Relaxed surfaces of PdAg2 (I4/mmm)

Miller indices refer to the conventional cell with roughly a = 2.8 Å, c = 12.1 Å. A slab's termination, or an adsorbate's site, needn't be the most stable one. Unless it was free, the lattice is the bulk crystal's, which may come from another functional.

A (103) slab (8 Ag and 4 Pd atoms), relaxed in r2SCAN:
12
Lattice="2.8774 0 0 -1.4387 7.3415 0 0 0 21.4262" pbc="T T F"
Ag 0 1.543 7.226
Ag 0 6.368 7.187
Pd 1.439 3.955 7.293
Ag 0 4.689 9.548
Pd 1.439 2.267 9.553
Ag 1.439 7.201 9.553
Pd 1.439 0.574 11.874
Ag 0 2.983 11.873
Ag 1.439 5.494 11.878
Pd 0 6.228 14.133
Ag 0 1.299 14.201
Ag 1.439 3.815 14.239

A (103) slab with O added as an adsorbate (24 Ag, 1 O and 12 Pd atoms), relaxed in r2SCAN with the first 18 atoms held:
37
Lattice="-4.3161 7.3415 0 -4.3161 -7.3415 0 0 0 21.4262" pbc="T T F"
Ag -7.193 -0.973 5.937
Ag -4.316 -0.973 5.937
Ag -1.439 -0.973 5.937
Ag -4.316 -5.799 5.976
Pd -5.755 -3.386 6.043
Pd -2.877 -3.386 6.043
Ag -5.755 1.543 5.976
Ag -2.877 1.543 5.976
Pd -4.316 3.955 6.043
Ag -4.316 -2.652 8.298
Ag -5.755 -0.141 8.303
Ag -2.877 -0.141 8.303
Pd -7.193 2.267 8.303
Pd -4.316 2.267 8.303
Pd -1.439 2.267 8.303
Ag -5.755 4.689 8.298
Ag -2.877 4.689 8.298
Ag -4.316 7.201 8.303
Ag -4.318 -4.342 10.607
Ag -5.755 -1.832 10.617
Ag -2.877 -1.836 10.636
Pd -7.193 0.589 10.612
Pd -4.312 0.577 10.622
Pd -1.443 0.577 10.622
Ag -5.753 3 10.607
Ag -2.877 2.985 10.621
Ag -4.316 5.509 10.617
Ag -4.3 -6.001 12.921
Pd -7.193 -1.101 12.851
Pd -4.381 -1.09 12.93
Pd -1.373 -1.09 12.93
Ag -5.771 1.34 12.921
Ag -5.765 -3.501 12.962
Ag -2.877 -3.513 12.974
Ag -2.877 1.402 12.997
Ag -4.306 3.841 12.962
O -2.877 -0.526 14.103

A (103) slab with O added as an adsorbate (24 Ag, 1 O and 12 Pd atoms), relaxed in r2SCAN with the first 18 atoms held:
37
Lattice="-4.3161 7.3415 0 -4.3161 -7.3415 0 0 0 21.4262" pbc="T T F"
Ag -7.193 -0.973 5.937
Ag -4.316 -0.973 5.937
Ag -1.439 -0.973 5.937
Ag -4.316 -5.799 5.976
Pd -5.755 -3.386 6.043
Pd -2.877 -3.386 6.043
Ag -5.755 1.543 5.976
Ag -2.877 1.543 5.976
Pd -4.316 3.955 6.043
Ag -4.316 -2.652 8.298
Ag -5.755 -0.141 8.303
Ag -2.877 -0.141 8.303
Pd -7.193 2.267 8.303
Pd -4.316 2.267 8.303
Pd -1.439 2.267 8.303
Ag -5.755 4.689 8.298
Ag -2.877 4.689 8.298
Ag -4.316 7.201 8.303
Ag -4.311 -4.334 10.619
Ag -5.759 -1.829 10.61
Ag -2.877 -1.839 10.642
Pd -7.193 0.599 10.604
Pd -4.313 0.574 10.632
Pd -1.441 0.574 10.632
Ag -5.76 3.007 10.619
Ag -2.877 2.991 10.603
Ag -4.312 5.513 10.61
Ag -4.298 -5.994 12.92
Pd -7.193 -1.073 12.851
Pd -4.403 -1.064 12.935
Pd -1.352 -1.064 12.935
Ag -5.773 1.348 12.92
Ag -2.877 1.344 12.938
Ag -5.775 -3.508 12.965
Ag -4.295 3.834 12.965
Ag -2.877 -3.547 13.062
O -2.877 -1.551 14.105

A (103) slab with OH added as an adsorbate (24 Ag, 1 H, 1 O and 12 Pd atoms), relaxed in r2SCAN with the first 18 atoms held:
38
Lattice="-4.3161 7.3415 0 -4.3161 -7.3415 0 0 0 21.4262" pbc="T T F"
Ag -7.193 -0.973 5.937
Ag -4.316 -0.973 5.937
Ag -1.439 -0.973 5.937
Ag -4.316 -5.799 5.976
Pd -5.755 -3.386 6.043
Pd -2.877 -3.386 6.043
Ag -5.755 1.543 5.976
Ag -2.877 1.543 5.976
Pd -4.316 3.955 6.043
Ag -4.316 -2.652 8.298
Ag -5.755 -0.141 8.303
Ag -2.877 -0.141 8.303
Pd -7.193 2.267 8.303
Pd -4.316 2.267 8.303
Pd -1.439 2.267 8.303
Ag -5.755 4.689 8.298
Ag -2.877 4.689 8.298
Ag -4.316 7.201 8.303
Ag -4.316 -4.338 10.625
Ag -5.749 -1.843 10.627
Ag -2.883 -1.844 10.627
Pd -7.189 0.589 10.605
Pd -4.316 0.572 10.634
Pd -1.443 0.589 10.605
Ag -5.759 3 10.619
Ag -2.873 3 10.619
Ag -4.316 5.505 10.608
Ag -4.316 -6.034 12.909
Pd -7.213 -1.08 12.859
Pd -1.419 -1.08 12.859
Pd -4.316 -1.031 12.889
Ag -5.756 1.323 12.931
Ag -2.876 1.323 12.93
Ag -5.843 -3.55 13.004
Ag -2.79 -3.55 13.005
Ag -4.316 3.835 12.972
O -4.318 -2.603 14.405
H -4.325 -2.364 15.337

A (103) slab with OH added as an adsorbate (24 Ag, 1 H, 1 O and 12 Pd atoms), relaxed in r2SCAN with the first 18 atoms held:
38
Lattice="-4.3161 7.3415 0 -4.3161 -7.3415 0 0 0 21.4262" pbc="T T F"
Ag -7.193 -0.973 5.937
Ag -4.316 -0.973 5.937
Ag -1.439 -0.973 5.937
Ag -4.316 -5.799 5.976
Pd -5.755 -3.386 6.043
Pd -2.877 -3.386 6.043
Ag -5.755 1.543 5.976
Ag -2.877 1.543 5.976
Pd -4.316 3.955 6.043
Ag -4.316 -2.652 8.298
Ag -5.755 -0.141 8.303
Ag -2.877 -0.141 8.303
Pd -7.193 2.267 8.303
Pd -4.316 2.267 8.303
Pd -1.439 2.267 8.303
Ag -5.755 4.689 8.298
Ag -2.877 4.689 8.298
Ag -4.316 7.201 8.303
Ag -4.307 -4.345 10.631
Ag -5.754 -1.833 10.607
Ag -2.877 -1.846 10.621
Pd -7.193 0.596 10.629
Pd -4.33 0.596 10.626
Pd -1.425 0.596 10.626
Ag -5.764 2.996 10.631
Ag -2.877 2.993 10.602
Ag -4.317 5.508 10.607
Pd -7.193 -1.11 12.857
Pd -4.313 -1.092 12.858
Pd -1.441 -1.092 12.858
Ag -2.877 1.32 12.931
Ag -4.393 -6.062 12.984
Ag -5.772 -3.497 12.953
Ag -2.877 -3.421 13.024
Ag -5.678 1.279 12.984
Ag -4.299 3.844 12.953
O -7.193 2.161 14.431
H -7.193 2.177 15.393

A (103) slab with OH added as an adsorbate (24 Ag, 1 H, 1 O and 12 Pd atoms), relaxed in r2SCAN with the first 18 atoms held:
38
Lattice="-4.3161 7.3415 0 -4.3161 -7.3415 0 0 0 21.4262" pbc="T T F"
Ag -7.193 -0.973 5.937
Ag -4.316 -0.973 5.937
Ag -1.439 -0.973 5.937
Ag -4.316 -5.799 5.976
Pd -5.755 -3.386 6.043
Pd -2.877 -3.386 6.043
Ag -5.755 1.543 5.976
Ag -2.877 1.543 5.976
Pd -4.316 3.955 6.043
Ag -4.316 -2.652 8.298
Ag -5.755 -0.141 8.303
Ag -2.877 -0.141 8.303
Pd -7.193 2.267 8.303
Pd -4.316 2.267 8.303
Pd -1.439 2.267 8.303
Ag -5.755 4.689 8.298
Ag -2.877 4.689 8.298
Ag -4.316 7.201 8.303
Ag -4.316 -4.343 10.644
Ag -5.752 -1.847 10.625
Ag -2.88 -1.847 10.625
Pd -7.204 0.594 10.621
Pd -4.316 0.587 10.604
Pd -1.428 0.594 10.621
Ag -5.765 3.001 10.621
Ag -2.867 3.001 10.621
Ag -4.316 5.506 10.603
Pd -7.206 -1.098 12.853
Pd -4.316 -1.072 12.865
Pd -1.426 -1.098 12.853
Ag -5.742 1.305 12.924
Ag -2.89 1.305 12.924
Ag -4.316 -6.09 12.997
Ag -5.831 -3.47 13.032
Ag -2.801 -3.47 13.032
Ag -4.316 3.832 12.964
O -4.316 -4.35 14.474
H -4.316 -4.368 15.435
